Relaxed structures: Fm-3m KCl(110) on P63mc CdSe(11-20)

6 cells of KCl(110) on 3 of CdSe(11-20), with [1-1-2] along [1-100]; the film is strained by −1.9% and −2.2% in the plane and +1.7% along its normal. The learned potential PET-MAD placed the film on the substrate, for up to three pairs of terminations. DFT then relaxed up to 6 Å on each side of the interface, with the rest of the substrate held and the rest of the film rigid, and the same atoms of each slab alone.

The interface (66 Cd, 54 Cl, 54 K and 66 Se atoms), relaxed in r2SCAN+rVV10:
240
Lattice="0 7.4971 0 -21.146 0 0 0 0 56" pbc="T T F"
Se -20.407 2.359 6.854
Se -13.358 2.359 6.854
Se -6.309 2.359 6.854
Se -16.883 5.131 6.854
Se -9.834 5.131 6.854
Se -2.785 5.131 6.854
Cd -14.477 4.565 7.548
Cd -7.428 4.565 7.548
Cd -0.38 4.565 7.548
Cd -18.004 2.926 7.55
Cd -10.955 2.926 7.55
Cd -3.907 2.926 7.55
Cd -14.12 1.241 9.095
Cd -7.071 1.241 9.095
Cd -0.022 1.241 9.095
Cd -17.646 6.252 9.094
Cd -10.597 6.252 9.094
Cd -3.549 6.252 9.094
Se -16.798 1.275 9.19
Se -9.749 1.275 9.19
Se -2.7 1.275 9.19
Se -20.323 6.218 9.188
Se -13.274 6.218 9.188
Se -6.225 6.218 9.188
Se -20.309 2.482 11.303
Se -13.26 2.482 11.303
Se -6.212 2.482 11.303
Se -16.785 5.013 11.304
Se -9.737 5.013 11.304
Se -2.688 5.013 11.304
Cd -17.653 2.511 11.369
Cd -10.605 2.511 11.369
Cd -3.556 2.511 11.369
Cd -14.129 4.984 11.37
Cd -7.08 4.984 11.37
Cd -0.031 4.984 11.37
Se -16.752 1.25 13.49
Cd -14.099 1.25 13.49
Se -9.703 1.25 13.49
Cd -7.05 1.25 13.49
Se -2.654 1.25 13.49
Cd -0.002 1.25 13.49
Se -20.276 6.248 13.49
Cd -17.623 6.248 13.49
Se -13.227 6.248 13.49
Cd -10.575 6.248 13.49
Se -6.179 6.248 13.49
Cd -3.526 6.248 13.49
Se -20.276 2.499 15.654
Cd -17.623 2.499 15.654
Se -13.227 2.499 15.654
Cd -10.575 2.499 15.654
Se -6.179 2.499 15.654
Cd -3.526 2.499 15.654
Se -16.752 4.998 15.654
Cd -14.099 4.998 15.654
Se -9.703 4.998 15.654
Cd -7.05 4.998 15.654
Se -2.654 4.998 15.654
Cd -0.002 4.998 15.654
Se -16.752 1.25 17.818
Cd -14.099 1.25 17.818
Se -9.703 1.25 17.818
Cd -7.05 1.25 17.818
Se -2.654 1.25 17.818
Cd -0.002 1.25 17.818
Se -20.276 6.248 17.818
Cd -17.623 6.248 17.818
Se -13.227 6.248 17.818
Cd -10.575 6.248 17.818
Se -6.179 6.248 17.818
Cd -3.526 6.248 17.818
Se -20.276 2.499 19.983
Cd -17.623 2.499 19.983
Se -13.227 2.499 19.983
Cd -10.575 2.499 19.983
Se -6.179 2.499 19.983
Cd -3.526 2.499 19.983
Se -16.752 4.998 19.983
Cd -14.099 4.998 19.983
Se -9.703 4.998 19.983
Cd -7.05 4.998 19.983
Se -2.654 4.998 19.983
Cd -0.002 4.998 19.983
Se -16.752 1.25 22.147
Cd -14.099 1.25 22.147
Se -9.703 1.25 22.147
Cd -7.05 1.25 22.147
Se -2.654 1.25 22.147
Cd -0.002 1.25 22.147
Se -20.276 6.248 22.147
Cd -17.623 6.248 22.147
Se -13.227 6.248 22.147
Cd -10.575 6.248 22.147
Se -6.179 6.248 22.147
Cd -3.526 6.248 22.147
Se -2.618 4.915 24.245
Se -20.232 2.383 24.329
Se -6.214 2.525 24.297
Cd -3.561 2.451 24.271
Se -13.263 2.564 24.299
Cd -10.606 2.596 24.267
Cd -21.096 4.898 24.297
Se -16.79 4.989 24.334
Cd -7.079 5.02 24.26
Cd -14.143 5.062 24.323
Se -9.725 5.115 24.346
Cd -17.573 2.45 24.363
Se -2.581 1.05 26.31
Se -6.104 6.394 26.305
Cd -21.039 0.987 26.424
Cd -7.235 1.298 26.437
Se -13.271 6.421 26.438
Cd -10.625 6.597 26.367
Se -16.753 1.191 26.544
Cd -3.441 6.056 26.491
Cd -14.095 1.459 26.57
Se -9.851 1.633 26.611
Se -20.322 5.917 26.613
Cd -17.661 6.161 26.552
Cd -3.919 2.705 27.756
Cd -7.367 4.7 27.8
Cd -14.293 5.111 28.448
Cd -0.214 4.251 28.485
Se -6.335 2.506 28.591
Cd -17.781 2.585 28.552
Cd -10.818 3.348 28.572
Se -9.632 5.643 28.574
Se -20.299 1.881 28.733
Se -2.755 4.795 28.674
Se -13.328 2.676 28.775
Se -16.909 5.045 28.813
Cl -13.636 6.147 30.856
Cl -17.138 1.525 30.961
K -18.96 6.654 30.961
K -1.395 1.539 31.219
Cl -10.171 3.393 31.215
Cl -20.86 4.38 31.155
K -12.011 1.091 31.301
K -15.388 3.819 31.438
K -4.824 4.026 31.377
K -8.246 6.56 31.386
Cl -3.173 6.667 31.565
Cl -6.572 1.465 31.762
K -15.466 0.136 33.316
K -19.029 2.82 33.289
K -11.878 5.005 33.349
Cl -20.649 0.301 33.368
Cl -17.239 5.239 33.385
Cl -10.216 0.044 33.513
Cl -13.656 2.545 33.514
Cl -3.013 2.783 33.528
K -1.357 5.347 33.529
K -8.441 2.651 33.632
Cl -6.664 5.181 33.566
K -4.829 0.239 33.732
Cl -17.199 1.46 35.594
Cl -13.695 6.393 35.593
K -1.297 1.472 35.715
K -15.466 3.934 35.72
K -4.85 3.945 35.743
Cl -20.677 3.97 35.695
K -18.969 6.485 35.681
K -11.92 1.379 35.767
Cl -10.226 3.935 35.753
K -8.396 6.422 35.77
Cl -3.057 6.455 35.847
Cl -6.664 1.455 35.858
Cl -20.725 0.196 37.974
K -15.439 0.196 37.974
Cl -10.152 0.196 37.974
K -4.866 0.196 37.974
K -18.963 2.695 37.974
Cl -13.677 2.695 37.974
K -8.39 2.695 37.974
Cl -3.104 2.695 37.974
Cl -17.201 5.194 37.974
K -11.915 5.194 37.974
Cl -6.628 5.194 37.974
K -1.342 5.194 37.974
Cl -17.201 1.445 40.217
K -11.915 1.445 40.217
Cl -6.628 1.445 40.217
K -1.342 1.445 40.217
Cl -20.725 3.944 40.217
K -15.439 3.944 40.217
Cl -10.152 3.944 40.217
K -4.866 3.944 40.217
K -18.963 6.443 40.217
Cl -13.677 6.443 40.217
K -8.39 6.443 40.217
Cl -3.104 6.443 40.217
Cl -20.725 0.196 42.46
K -15.439 0.196 42.46
Cl -10.152 0.196 42.46
K -4.866 0.196 42.46
K -18.963 2.695 42.46
Cl -13.677 2.695 42.46
K -8.39 2.695 42.46
Cl -3.104 2.695 42.46
Cl -17.201 5.194 42.46
K -11.915 5.194 42.46
Cl -6.628 5.194 42.46
K -1.342 5.194 42.46
Cl -17.201 1.445 44.703
K -11.915 1.445 44.703
Cl -6.628 1.445 44.703
K -1.342 1.445 44.703
Cl -20.725 3.944 44.703
K -15.439 3.944 44.703
Cl -10.152 3.944 44.703
K -4.866 3.944 44.703
K -18.963 6.443 44.703
Cl -13.677 6.443 44.703
K -8.39 6.443 44.703
Cl -3.104 6.443 44.703
Cl -20.725 0.203 46.965
K -15.434 0.198 46.972
Cl -10.152 0.203 46.965
K -4.861 0.198 46.972
K -18.958 2.697 46.972
Cl -13.676 2.702 46.965
K -8.385 2.697 46.972
Cl -3.103 2.702 46.965
Cl -17.2 5.201 46.965
K -11.91 5.196 46.972
Cl -6.627 5.201 46.965
K -1.337 5.196 46.972
K -11.919 1.447 49.102
K -1.346 1.447 49.102
K -15.444 3.946 49.102
K -4.871 3.946 49.102
K -18.968 6.445 49.102
K -8.395 6.445 49.102
Cl -17.198 1.443 49.153
Cl -6.625 1.443 49.153
Cl -20.722 3.942 49.153
Cl -10.149 3.942 49.153
Cl -13.674 6.441 49.153
Cl -3.101 6.441 49.153

The strained slab of Fm-3m KCl(110) alone (54 Cl and 54 K atoms), relaxed in r2SCAN+rVV10:
108
Lattice="0 7.4971 0 -21.146 0 0 0 0 32" pbc="T T F"
Cl -17.204 1.447 7.071
K -1.347 1.449 7.135
K -11.919 1.452 7.135
Cl -6.636 1.451 7.069
Cl -20.727 3.942 7.066
Cl -10.154 3.946 7.069
K -4.874 3.947 7.132
K -15.447 3.951 7.136
K -18.97 6.445 7.135
Cl -13.676 6.444 7.068
K -8.397 6.447 7.135
Cl -3.108 6.446 7.06
K -15.438 0.2 9.242
K -4.865 0.201 9.24
K -18.97 2.698 9.246
K -8.39 2.7 9.245
K -11.915 5.199 9.246
K -1.347 5.195 9.238
Cl -20.73 0.198 9.278
Cl -10.156 0.202 9.281
Cl -13.68 2.702 9.279
Cl -3.108 2.698 9.275
Cl -17.207 5.199 9.278
Cl -6.631 5.202 9.279
K -1.341 1.449 11.539
Cl -17.2 1.452 11.52
K -11.914 1.45 11.54
Cl -6.627 1.45 11.52
K -15.436 3.95 11.538
Cl -10.153 3.95 11.521
K -4.862 3.949 11.539
Cl -20.733 3.952 11.525
Cl -13.678 6.449 11.522
K -8.389 6.449 11.539
Cl -3.103 6.448 11.519
K -18.958 6.452 11.538
Cl -20.723 0.202 13.76
K -15.436 0.202 13.76
Cl -10.15 0.202 13.76
K -4.863 0.202 13.76
K -18.961 2.701 13.76
Cl -13.674 2.701 13.76
K -8.388 2.701 13.76
Cl -3.101 2.701 13.76
Cl -17.198 5.2 13.76
K -11.912 5.2 13.76
Cl -6.625 5.2 13.76
K -1.339 5.2 13.76
Cl -17.198 1.451 16.003
K -11.912 1.451 16.003
Cl -6.625 1.451 16.003
K -1.339 1.451 16.003
Cl -20.723 3.95 16.003
K -15.436 3.95 16.003
Cl -10.15 3.95 16.003
K -4.863 3.95 16.003
K -18.961 6.449 16.003
Cl -13.674 6.449 16.003
K -8.388 6.449 16.003
Cl -3.101 6.449 16.003
Cl -20.723 0.202 18.246
K -15.436 0.202 18.246
Cl -10.15 0.202 18.246
K -4.863 0.202 18.246
K -18.961 2.701 18.246
Cl -13.674 2.701 18.246
K -8.388 2.701 18.246
Cl -3.101 2.701 18.246
Cl -17.198 5.2 18.246
K -11.912 5.2 18.246
Cl -6.625 5.2 18.246
K -1.339 5.2 18.246
Cl -17.198 1.451 20.489
K -11.912 1.451 20.489
Cl -6.625 1.451 20.489
K -1.339 1.451 20.489
Cl -20.723 3.95 20.489
K -15.436 3.95 20.489
Cl -10.15 3.95 20.489
K -4.863 3.95 20.489
K -18.961 6.449 20.489
Cl -13.674 6.449 20.489
K -8.388 6.449 20.489
Cl -3.101 6.449 20.489
Cl -20.722 0.209 22.752
K -15.431 0.205 22.759
Cl -10.149 0.209 22.752
K -4.858 0.205 22.759
K -18.956 2.704 22.759
Cl -13.674 2.708 22.752
K -8.383 2.704 22.759
Cl -3.1 2.708 22.752
Cl -17.198 5.207 22.752
K -11.907 5.203 22.759
Cl -6.625 5.207 22.752
K -1.334 5.203 22.759
Cl -17.195 1.449 24.94
Cl -6.622 1.449 24.94
K -11.917 1.453 24.889
K -1.344 1.453 24.889
Cl -20.72 3.948 24.94
Cl -10.147 3.948 24.94
K -15.441 3.953 24.889
K -4.868 3.953 24.889
Cl -13.671 6.447 24.94
Cl -3.098 6.447 24.94
K -18.965 6.452 24.889
K -8.393 6.452 24.889
